Relaxed structures from a DFT study of the aqueous cleavage of the Si-N bond of Si(OH)3-NH2 (a cluster model of silicon nitride) by water (helped by H3PO4); 3 further explicit waters

They can include metastable forms and fragments. Learned potentials proposed many of the starting structures.

The reactants' complex (16 H, 1 N, 11 O, 1 P and 1 Si atoms, singlet), relaxed in B3LYP-D4 in a continuum of water:
30
pbc="F F F"
O -2.261 0.444 -0.911
Si -2.55 0.418 0.672
O -4.121 0.608 1.036
O -1.86 -0.792 1.477
N -1.874 1.962 1.353
O 1.353 1.433 -1.708
O 1.907 -2.231 -1.444
P 0.381 -2.018 -1.082
O -0.296 -3.364 -1.619
O 0.173 -2.018 0.413
O -0.172 -0.819 -1.821
O 0.827 2.04 0.945
O 3.331 -0.198 -0.631
O 1.909 -0.381 1.754
H -1.463 -0.047 -1.286
H -4.764 -0.086 0.827
H -1.077 -1.285 1.075
H -2.282 2.8 0.917
H -2.035 2.054 2.365
H 1.298 1.982 -2.505
H 0.766 0.651 -1.861
H 2.511 -1.463 -1.158
H -0.324 -3.442 -2.588
H -0.819 2.017 1.202
H 1.213 1.223 1.337
H 0.996 1.942 -0.021
H 3.015 -0.203 0.301
H 2.798 0.511 -1.057
H 2.137 -0.689 2.644
H 1.283 -1.047 1.375

The products' complex (16 H, 1 N, 11 O, 1 P and 1 Si atoms, singlet), relaxed in B3LYP-D4 in a continuum of water:
30
pbc="F F F"
O -2.173 0.808 0.31
Si -1.934 2.327 -0.242
O -3.166 3.358 0.062
O -0.587 2.914 0.457
N 3.573 -2.57 2.657
O 0.682 0.864 -2.362
O -0.275 -0.251 1.858
P 1.188 -0.189 1.216
O 1.349 -1.527 0.36
O 2.177 -0.296 2.342
O 1.281 1.022 0.314
O -2.763 -1.213 -1.242
O -0.136 -1.626 -1.861
O -1.832 2.193 -1.88
H -1 0.12 1.28
H -3.272 3.721 0.954
H 3.015 -1.667 2.537
H 4.239 -2.476 3.432
H 4.091 -2.776 1.795
H -2.478 0.074 -0.31
H -0.16 1.362 -2.376
H 0.138 -2.283 -2.519
H 0.781 -1.596 -0.46
H 2.937 -3.351 2.856
H -3.258 -0.984 -2.044
H -1.85 -1.437 -1.552
H 0.163 -0.737 -2.206
H 0.989 0.945 -1.426
H -1.902 2.995 -2.419
H 0.183 2.278 0.468

An intermediate (16 H, 1 N, 11 O, 1 P and 1 Si atoms, singlet), relaxed in B3LYP-D4 in a continuum of water:
30
pbc="F F F"
O 1.263 -1.43 0.64
Si 1.39 0.225 0.4
O 1.623 1.194 1.738
O 1.554 0.809 -1.133
N 3.329 -0.032 0.427
O 0.318 -1.845 3.269
O -1.743 -0.51 2.339
P -1.703 -0.201 0.797
O -1.621 -1.636 0.129
O -0.389 0.524 0.435
O -2.911 0.58 0.413
O -0.655 1.109 -2.722
O -2.667 2.447 -1.526
O -1.349 -1.511 -2.436
H 0.41 -1.831 0.397
H 0.81 1.581 2.093
H 0.73 0.978 -1.649
H 3.835 0.851 0.307
H 3.656 -0.441 1.307
H 0.895 -1.795 2.477
H 0.795 -1.362 3.963
H -0.96 -1.021 2.728
H -1.531 -1.615 -0.891
H 3.639 -0.655 -0.324
H -1.386 1.666 -2.337
H -0.492 1.456 -3.612
H -2.783 1.811 -0.774
H -2.376 3.275 -1.116
H -0.597 -2.05 -2.726
H -1.084 -0.572 -2.614

An intermediate (16 H, 1 N, 11 O, 1 P and 1 Si atoms, singlet), relaxed in B3LYP-D4 in a continuum of water:
30
pbc="F F F"
O -1.422 0.701 -0.406
Si -1.007 0.495 1.195
O -2.046 0.821 2.46
O 0.622 0.231 1.519
N -0.682 2.453 1.207
O 2.466 1.839 0.361
O -0.174 -2.645 -0.555
P 1.397 -2.554 -0.615
O 1.764 -1.568 -1.79
O 2.047 -3.862 -0.847
O 1.859 -1.905 0.743
O -2.188 -1.356 -2.043
O 0.934 0.925 -1.776
O -1.359 -1.232 1.158
H -0.66 -2.078 0.178
H -2.563 0.067 2.779
H 1.281 0.928 1.276
H -0.017 2.759 0.491
H -0.324 2.786 2.107
H -1.773 -0.071 -0.916
H 2.026 1.661 -0.501
H 0.022 0.947 -1.392
H 1.408 -0.623 -1.759
H -1.554 2.961 1.033
H -2.016 -1.082 -2.957
H -1.444 -1.945 -1.809
H 0.869 1.312 -2.663
H 2.456 2.803 0.46
H -1.281 -1.693 2.006
H 1.357 -1.075 1.057

An intermediate (16 H, 1 N, 11 O, 1 P and 1 Si atoms, singlet), relaxed in B3LYP-D4 in a continuum of water:
30
pbc="F F F"
O -0.207 0.94 -0.911
Si -1.484 -0.074 -0.617
O -1.15 -1.708 -0.493
O -3.029 0.512 -0.618
N -1.639 -0.328 -2.521
O 1.543 1.812 0.993
O 1.469 -2.475 -0.993
P 2.534 -1.284 -0.808
O 2.09 -0.17 -1.879
O 3.866 -1.808 -1.218
O 2.387 -0.704 0.585
O 0.454 -1.349 2.281
O -0.825 2.41 2.262
O -1.376 0.096 1.229
H 0.29 1.351 -0.161
H -1.257 -2.132 0.373
H -3.421 0.715 0.244
H -1.816 0.554 -3.012
H -2.408 -0.961 -2.763
H 2.177 2.443 0.622
H 1.953 0.911 0.883
H 0.529 -2.225 -0.815
H 1.248 0.291 -1.634
H -0.789 -0.727 -2.932
H 0.725 -1.047 3.161
H 1.229 -1.161 1.678
H 0.09 2.373 1.898
H -1.238 3.184 1.849
H -0.652 -0.467 1.699
H -1.291 1.029 1.619
